Relaxed surfaces of ZrB2Ni (Cmcm)

Miller indices refer to the conventional cell with roughly a = 3.5 Å, b = 14.3 Å, c = 3.2 Å. A slab's termination, or an adsorbate's site, needn't be the most stable one. Unless it was free, the lattice is the bulk crystal's, which may come from another functional.

A (131) slab (20 B, 10 Ni and 10 Zr atoms), relaxed in r2SCAN:
40
Lattice="4.7915 0 0 0.9943 8.0369 0 0 0 24.553" pbc="T T F"
B 4.219 4.101 7.672
Zr 1.809 4.945 7.901
B 5.354 7.101 7.856
Ni 0.633 2.506 8.033
Ni 3.101 2.52 8.03
Zr 2.946 7.95 8.093
B 4.223 5.783 8.284
B 4.355 0.729 8.36
B 1.958 3.043 9.594
B 3.075 6.058 9.805
Ni 3.24 1.336 10.105
Ni 0.846 1.365 10.123
Zr 4.365 3.88 10.102
Zr 5.482 6.873 10.266
B 1.965 4.701 10.43
B 3.085 7.697 10.605
B 4.502 1.955 11.758
B 0.835 4.982 11.959
Zr 2.111 2.791 12.171
Ni 0.975 0.272 12.271
Ni 3.366 0.29 12.282
Zr 3.224 5.808 12.382
B 4.5 3.617 12.594
B 0.832 6.644 12.795
B 2.25 0.902 13.948
B 3.37 3.898 14.123
Zr 4.644 1.726 14.287
Ni 4.488 7.234 14.43
Ni 2.095 7.263 14.448
Zr 0.97 4.719 14.451
B 2.26 2.542 14.748
B 3.376 5.557 14.959
B 0.979 7.87 16.193
B 1.111 2.816 16.269
Zr 2.388 0.649 16.46
Ni 2.233 6.079 16.523
Ni 4.702 6.094 16.52
B 4.772 1.499 16.697
Zr 3.526 3.655 16.652
B 1.115 4.498 16.881

A (150) slab (20 B, 10 Ni and 10 Zr atoms), relaxed in r2SCAN:
40
Lattice="3.2907 0 0 0 11.2928 0 0 0 24.9656" pbc="T T F"
Ni 2.468 8.948 7.632
B 2.468 11.087 7.82
B 0.823 4.317 7.872
Zr 0.823 1.79 8.035
Zr 2.468 6.159 8.051
B 2.468 3.714 8.362
B 0.823 8.15 8.446
Ni 0.823 10.379 8.57
Ni 2.468 0.373 9.791
B 2.468 2.523 9.792
B 0.823 6.991 9.858
Zr 0.823 4.467 10.275
Zr 2.468 8.915 10.304
B 2.468 6.397 10.574
B 0.823 10.858 10.704
Ni 0.823 1.76 10.812
Ni 2.468 3.062 11.964
B 2.468 5.259 12.048
B 0.823 9.689 12.117
Zr 0.823 7.173 12.414
Zr 2.468 0.331 12.552
B 2.468 9.107 12.849
B 0.823 2.245 12.917
Ni 0.823 4.441 13.001
Ni 2.468 5.744 14.154
B 2.468 7.938 14.261
B 0.823 1.107 14.392
Zr 2.468 3.036 14.69
Zr 0.823 9.881 14.662
B 2.468 0.513 15.107
B 0.823 4.981 15.174
Ni 0.823 7.131 15.174
Ni 2.468 8.418 16.396
B 2.468 10.646 16.519
B 0.823 3.79 16.604
Zr 0.823 1.345 16.914
Zr 2.468 5.713 16.93
B 2.468 3.187 17.093
B 0.823 7.709 17.145
Ni 0.823 9.849 17.334

A (151) slab (24 B, 12 Ni and 12 Zr atoms), relaxed in r2SCAN with the first 20 atoms held:
48
Lattice="4.7915 0 0 -1.5372 9.3529 0 0 0 25.633" pbc="T T F"
Zr 0.701 5.441 10.776
B 4.498 0.313 11.178
Ni -0.565 7.905 11.269
Ni 1.831 7.92 11.282
B 3.096 6.158 11.372
Zr 2.102 1.03 11.774
B 0.836 3.212 12.034
B 4.498 1.73 12.356
Zr 3.232 3.912 12.616
B 0.701 8.137 13.018
Ni -0.429 6.39 13.121
Ni 1.966 6.375 13.108
B 0.836 4.629 13.212
Zr 3.096 8.854 13.614
B 3.368 1.683 13.873
B 2.238 0.201 14.196
Zr 0.972 2.383 14.455
Ni -0.294 4.846 14.948
B 3.232 6.608 14.857
Ni 2.102 4.861 14.96
B 4.229 3.36 7.639
Ni 0.709 1.815 7.663
Ni 3.119 1.761 7.679
B 4.381 0.28 7.948
Zr 1.824 4.171 8.084
B 0.558 6.208 8.522
B -0.572 4.828 8.638
Zr 2.962 7.005 8.911
B 1.969 1.876 9.321
Ni 0.865 0.084 9.41
Ni 3.206 0.059 9.431
B 0.563 7.663 9.475
Zr -0.421 2.568 9.98
B 3.088 4.753 10.194
B 1.971 3.281 10.487
B 3.365 3.114 15.092
Zr 0.836 7.331 15.39
B 1.112 0.143 15.71
B 3.241 8.022 16.015
Zr 3.5 0.857 16.333
Ni -0.118 3.28 16.747
B 1.084 1.539 16.845
Ni 2.207 3.264 16.753
B 0.97 5.082 16.815
Zr 3.357 5.815 17.255
B 2.102 7.951 17.478
B 0.989 6.606 17.683
Zr -0.273 8.698 18.006

A (111) slab (20 B, 10 Ni and 10 Zr atoms), relaxed in r2SCAN:
40
Lattice="4.7915 0 0 -1.2657 7.2903 0 0 0 26.3754" pbc="T T F"
B -0.549 4.792 7.68
Zr 1.841 5.637 7.714
B -0.586 6.444 7.988
Ni 0.646 3.355 8.482
Ni 3.106 3.362 8.478
B 3.078 7.282 9.066
Zr 1.942 0.901 9.253
B 4.333 1.815 9.309
B 1.956 4.334 9.828
Zr -0.433 5.233 10.104
B 1.953 6.148 10.165
Ni 3.239 2.839 10.818
Ni 0.836 2.86 10.823
B 0.837 6.881 11.472
Zr 4.492 0.486 11.625
B 2.097 1.388 11.773
B -0.292 3.919 12.236
Zr 2.095 4.843 12.388
B -0.299 5.751 12.542
Ni 0.976 2.459 13.186
Ni 3.364 2.477 13.189
B 3.373 6.475 13.833
Zr 2.245 0.093 13.988
B -0.159 1.017 14.14
B 2.243 3.548 14.602
Zr -0.152 4.45 14.751
B 2.237 5.345 14.903
Ni 1.101 2.097 15.557
Ni 3.504 2.076 15.552
B 1.121 6.078 16.21
Zr 3.508 6.993 16.271
B 2.384 0.603 16.548
B 0.007 3.121 17.067
Zr 2.399 4.035 17.123
B -0.004 4.944 17.309
Ni 1.234 1.574 17.897
Ni 3.694 1.581 17.894
B 3.66 5.782 18.387
B 0.098 0.144 18.695
Zr 1.233 6.589 18.662

A (101) slab (36 B, 18 Ni and 18 Zr atoms), relaxed in r2SCAN:
72
Lattice="4.7915 0 0 0 14.3831 0 0 0 24.5676" pbc="T T F"
Ni 0.673 10.776 7.521
Ni 3.069 10.799 7.521
Zr 3.081 1.395 7.586
Zr 0.685 5.796 7.586
B 0.705 0.547 7.695
B 0.674 2.208 7.667
B 3.07 4.983 7.667
B 3.101 6.645 7.695
Ni 1.845 3.587 8.568
Ni 4.241 3.604 8.568
B 4.225 7.667 8.635
B 4.227 9.524 8.616
B 1.831 12.05 8.616
B 1.829 13.908 8.635
Zr 1.841 8.576 8.671
Zr 4.236 12.999 8.671
B 2.966 0.465 9.893
B 2.958 2.301 9.868
B 0.563 4.89 9.868
B 0.57 6.726 9.893
Ni 0.559 10.785 9.895
Ni 2.955 10.789 9.895
Zr 0.568 1.395 9.973
Zr 2.964 5.796 9.973
Ni 1.699 3.604 11.068
Ni 4.095 3.588 11.068
B 1.695 7.669 11.07
Zr 4.091 8.575 11.071
B 1.695 9.502 11.07
B 4.09 12.073 11.07
Zr 1.696 13 11.071
B 4.091 13.906 11.07
B 0.429 0.45 12.284
Zr 2.825 1.388 12.284
B 0.429 2.324 12.284
B 2.825 4.868 12.284
Zr 0.429 5.803 12.284
B 2.825 6.741 12.284
Ni 0.429 10.798 12.284
Ni 2.825 10.776 12.284
Ni 1.555 3.588 13.5
Ni 3.951 3.604 13.5
B 3.955 7.669 13.498
Zr 1.559 8.575 13.497
B 3.955 9.502 13.497
B 1.56 12.073 13.497
Zr 3.954 13 13.497
B 1.559 13.906 13.498
Zr 0.29 1.395 14.595
Zr 2.686 5.796 14.595
B 2.684 0.465 14.675
B 2.692 2.301 14.699
B 0.296 4.89 14.699
B 0.288 6.726 14.675
Ni 0.299 10.785 14.673
Ni 2.695 10.789 14.673
B 1.425 7.667 15.932
Zr 3.809 8.576 15.896
Zr 1.414 12.999 15.896
B 3.821 13.908 15.932
Ni 1.41 3.604 15.999
Ni 3.805 3.587 15.999
B 1.423 9.524 15.952
B 3.819 12.05 15.952
B 0.154 0.547 16.873
B 0.184 2.208 16.901
B 2.58 4.983 16.901
B 2.55 6.645 16.873
Zr 2.569 1.395 16.981
Zr 0.173 5.796 16.981
Ni 0.186 10.776 17.046
Ni 2.581 10.799 17.046

A (151) slab (48 B, 24 Ni and 24 Zr atoms), relaxed in r2SCAN:
96
Lattice="4.7915 0 0 1.7171 18.7057 0 0 0 26.2292" pbc="T T F"
Ni 0.704 1.83 7.662
Ni 3.118 1.77 7.689
B 4.225 3.376 7.651
B 4.379 0.283 7.933
Zr 1.829 4.182 8.105
Zr 5.06 13.413 8.225
B 5.35 6.24 8.534
B 4.226 4.848 8.649
B 3.802 15.475 8.561
B 2.685 14.154 8.765
Zr 6.223 16.302 8.91
Zr 2.963 7.008 8.97
B 1.968 1.883 9.322
Ni 3.21 0.039 9.417
Ni 0.871 0.077 9.381
B 5.357 7.73 9.405
B 5.246 11.244 9.395
Ni 1.656 9.513 9.479
Ni 4.122 9.532 9.466
B 3.821 16.977 9.463
Zr 2.823 11.921 9.91
Zr 4.376 2.577 9.984
B 3.089 4.762 10.205
B 1.545 14.096 10.223
B 1.973 3.289 10.498
B 5.215 12.632 10.53
Zr 0.696 5.448 10.824
Zr 3.952 14.783 10.864
B 4.507 0.298 11.143
B 2.962 9.668 11.123
Ni 4.234 7.923 11.238
Ni 2.687 17.263 11.236
B 3.095 6.17 11.344
Ni 1.838 7.925 11.268
Ni 5.081 17.262 11.275
B 1.544 15.515 11.362
Zr 2.103 1.049 11.763
Zr 5.363 10.403 11.775
B 0.837 3.218 12.058
B 4.074 12.56 12.051
B 4.502 1.734 12.345
B 2.958 11.092 12.34
Zr 3.226 3.922 12.643
Zr 1.689 13.265 12.656
B 5.503 8.153 12.985
B 3.952 17.488 12.998
Ni 1.977 6.371 13.108
Ni 4.366 6.4 13.103
Ni 2.815 15.748 13.121
Ni 5.217 15.719 13.126
B 0.839 4.631 13.231
B 4.08 13.965 13.244
Zr 3.102 8.854 13.573
Zr 6.357 18.197 13.586
B 3.364 1.679 13.884
B 1.833 11.027 13.889
B 2.237 0.195 14.171
B 5.509 9.559 14.178
Zr 0.972 2.365 14.466
Zr 4.22 11.716 14.454
B 3.247 6.604 14.867
B 1.697 15.948 14.886
Ni 2.105 4.856 14.994
Ni 4.502 4.857 14.954
Ni 2.954 14.194 14.961
Ni 5.349 14.196 14.991
B 3.359 3.115 15.086
B 1.83 12.45 15.106
Zr 0.84 7.336 15.365
Zr 4.095 16.671 15.405
B 1.101 0.124 15.731
B 4.368 9.487 15.699
B 3.247 8.023 16.006
B 1.702 17.357 16.024
Zr 3.49 0.836 16.245
Zr 1.968 10.198 16.319
Ni 2.204 3.336 16.849
Ni 4.656 3.374 16.812
B 0.97 5.142 16.766
B 4.337 10.875 16.834
Ni 3.136 12.606 16.75
Ni 5.461 12.587 16.764
B 4.226 14.389 16.824
B 1.107 1.53 16.907
Zr 3.36 5.817 17.32
Zr 1.828 15.111 17.259
B 2.107 7.965 17.464
B 5.357 17.271 17.58
B 0.989 6.644 17.669
B 4.233 15.879 17.695
Zr 4.523 8.706 18.004
Zr 2.963 17.937 18.124
B 3.487 3.13 18.297
Ni 4.748 1.643 18.54
B 3.641 0.037 18.578
Ni 2.371 1.583 18.567
